Relaxed structures: Ir(111) on HfO2(210) (polar orthorhombic hafnia structure)

The metal film is strained to fit the substrate, and the learned potential PET-MAD placed it. DFT then relaxed the substrate's upper half and the film's two nearest planes, with the rest of the film rigid.

The substrate's slab alone (32 Hf and 64 O atoms), relaxed in r2SCAN+rVV10:
96
Lattice="0 -10.0897 0 11.3171 -5.0449 0 0 0 28.3852" pbc="T T F"
O 10.199 -14.251 5.508
O 10.199 -9.206 5.508
O 4.4 -8.933 5.5
O 4.4 -3.888 5.5
Hf 5.941 -9.956 6.146
Hf 5.941 -4.911 6.146
O 7.528 -8.741 6.277
Hf 0.212 -8.022 6.302
O 7.528 -3.696 6.277
Hf 0.212 -2.978 6.302
O 7.642 -11.219 6.505
O 1.828 -9.152 6.467
O 7.642 -6.174 6.505
O 1.828 -4.107 6.467
O 1.839 -6.641 6.583
O 1.839 -1.596 6.583
O 5.185 -11.697 6.861
Hf 3.475 -7.803 6.874
O 5.185 -6.652 6.861
Hf 3.475 -2.758 6.874
Hf 9.126 -9.978 7.007
Hf 9.126 -4.933 7.007
O 10.366 -11.705 7.223
O 10.366 -6.66 7.223
Hf 7.016 -12.53 7.928
Hf 7.016 -7.485 7.928
O 11.048 -14.156 8.012
O 5.681 -9.193 7.959
O 11.048 -9.111 8.012
O 5.681 -4.148 7.959
Hf 1.586 -10.247 8.193
Hf 1.586 -5.202 8.193
O 3.173 -8.876 8.583
O 3.173 -3.831 8.583
O 8.513 -13.867 8.686
O 8.513 -8.822 8.686
O 3.252 -11.385 8.79
O 3.252 -6.34 8.79
O 8.553 -11.365 8.994
O 8.553 -6.32 8.994
Hf 10.24 -12.608 9.221
Hf 10.24 -7.563 9.221
O 0.805 -6.847 9.258
O 0.805 -1.802 9.258
O 5.848 -11.919 9.529
Hf 4.739 -10.086 9.523
O 5.848 -6.874 9.529
Hf 4.739 -5.041 9.523
O 1.339 -9.371 10.227
O 1.339 -4.326 10.227
Hf 2.493 -7.629 10.269
Hf 2.493 -2.584 10.269
Hf 8.379 -10.014 10.544
O 6.462 -9.358 10.54
Hf 8.379 -4.969 10.544
O 6.462 -4.313 10.54
O 10.041 -13.845 10.828
O 10.041 -8.8 10.828
O 4.003 -8.882 11.026
O 4.003 -3.837 11.026
O 10.063 -11.302 11.115
O 10.063 -6.257 11.115
O 4.078 -11.418 11.227
O 4.078 -6.373 11.227
Hf 5.686 -7.708 11.606
Hf 5.686 -2.663 11.606
O 7.538 -11.589 11.771
O 1.571 -6.665 11.828
O 7.538 -6.544 11.771
O 1.571 -1.62 11.828
Hf 0.246 -9.994 11.896
Hf 0.246 -4.949 11.896
O 8.203 -9.124 12.556
O 8.203 -4.079 12.557
Hf 9.445 -12.461 12.795
Hf 9.445 -7.416 12.795
Hf 3.793 -10.324 12.918
O 2.067 -9.167 12.906
Hf 3.793 -5.279 12.918
O 2.067 -4.122 12.906
O 5.417 -9.144 13.217
O 5.417 -4.099 13.217
O 10.926 -13.717 13.306
O 5.443 -11.655 13.33
O 10.926 -8.672 13.306
O 5.443 -6.61 13.33
O 11.06 -11.24 13.53
Hf 7.051 -10.507 13.467
O 11.06 -6.195 13.53
Hf 7.051 -5.462 13.467
Hf 1.321 -7.423 13.642
Hf 1.321 -2.378 13.642
O 8.384 -11.674 14.286
O 8.384 -6.629 14.286
O 2.856 -6.399 14.293
O 2.856 -1.354 14.293

The strained film alone (68 Ir atoms), relaxed in r2SCAN+rVV10:
68
Lattice="0 -10.0897 0 11.3171 -5.0449 0 0 0 28.3852" pbc="T T F"
Ir 10.848 -14.519 16.712
Ir 10.183 -11.848 16.712
Ir 7.52 -11.254 16.712
Ir 4.857 -10.661 16.712
Ir 2.194 -10.067 16.712
Ir 9.517 -9.177 16.712
Ir 6.854 -8.583 16.712
Ir 4.191 -7.99 16.712
Ir 1.528 -7.396 16.712
Ir 8.851 -6.506 16.712
Ir 6.188 -5.913 16.712
Ir 3.526 -5.319 16.712
Ir 0.863 -4.726 16.712
Ir 8.186 -3.835 16.712
Ir 5.523 -3.242 16.712
Ir 2.86 -2.648 16.712
Ir 0.197 -2.055 16.712
Ir 9.713 -13.391 18.851
Ir 7.05 -12.798 18.851
Ir 9.048 -10.72 18.851
Ir 6.385 -10.127 18.851
Ir 3.722 -9.533 18.851
Ir 1.059 -8.94 18.851
Ir 11.045 -8.643 18.851
Ir 8.382 -8.049 18.851
Ir 5.719 -7.456 18.851
Ir 3.056 -6.862 18.851
Ir 0.393 -6.269 18.851
Ir 10.379 -5.972 18.851
Ir 7.716 -5.379 18.851
Ir 5.053 -4.785 18.851
Ir 2.39 -4.192 18.851
Ir 4.388 -2.114 18.851
Ir 1.725 -1.521 18.851
Ir 11.248 -12.873 20.986
Ir 8.585 -12.28 20.986
Ir 5.922 -11.686 20.986
Ir 3.259 -11.093 20.986
Ir 10.582 -10.202 20.986
Ir 7.919 -9.609 20.986
Ir 5.257 -9.015 20.986
Ir 2.594 -8.422 20.986
Ir 9.917 -7.532 20.986
Ir 7.254 -6.938 20.986
Ir 4.591 -6.345 20.986
Ir 1.928 -5.751 20.986
Ir 9.251 -4.861 20.986
Ir 6.588 -4.267 20.986
Ir 3.925 -3.674 20.986
Ir 1.262 -3.08 20.986
Ir 0.597 -0.409 20.986
Ir 10.804 -14.456 23.199
Ir 10.138 -11.785 23.199
Ir 7.476 -11.191 23.199
Ir 4.813 -10.598 23.199
Ir 2.15 -10.004 23.199
Ir 9.473 -9.114 23.199
Ir 6.81 -8.521 23.199
Ir 4.147 -7.927 23.199
Ir 1.484 -7.334 23.199
Ir 8.807 -6.443 23.199
Ir 6.144 -5.85 23.199
Ir 3.481 -5.256 23.199
Ir 0.819 -4.663 23.199
Ir 8.141 -3.773 23.199
Ir 5.478 -3.179 23.199
Ir 2.816 -2.586 23.199
Ir 0.153 -1.992 23.199
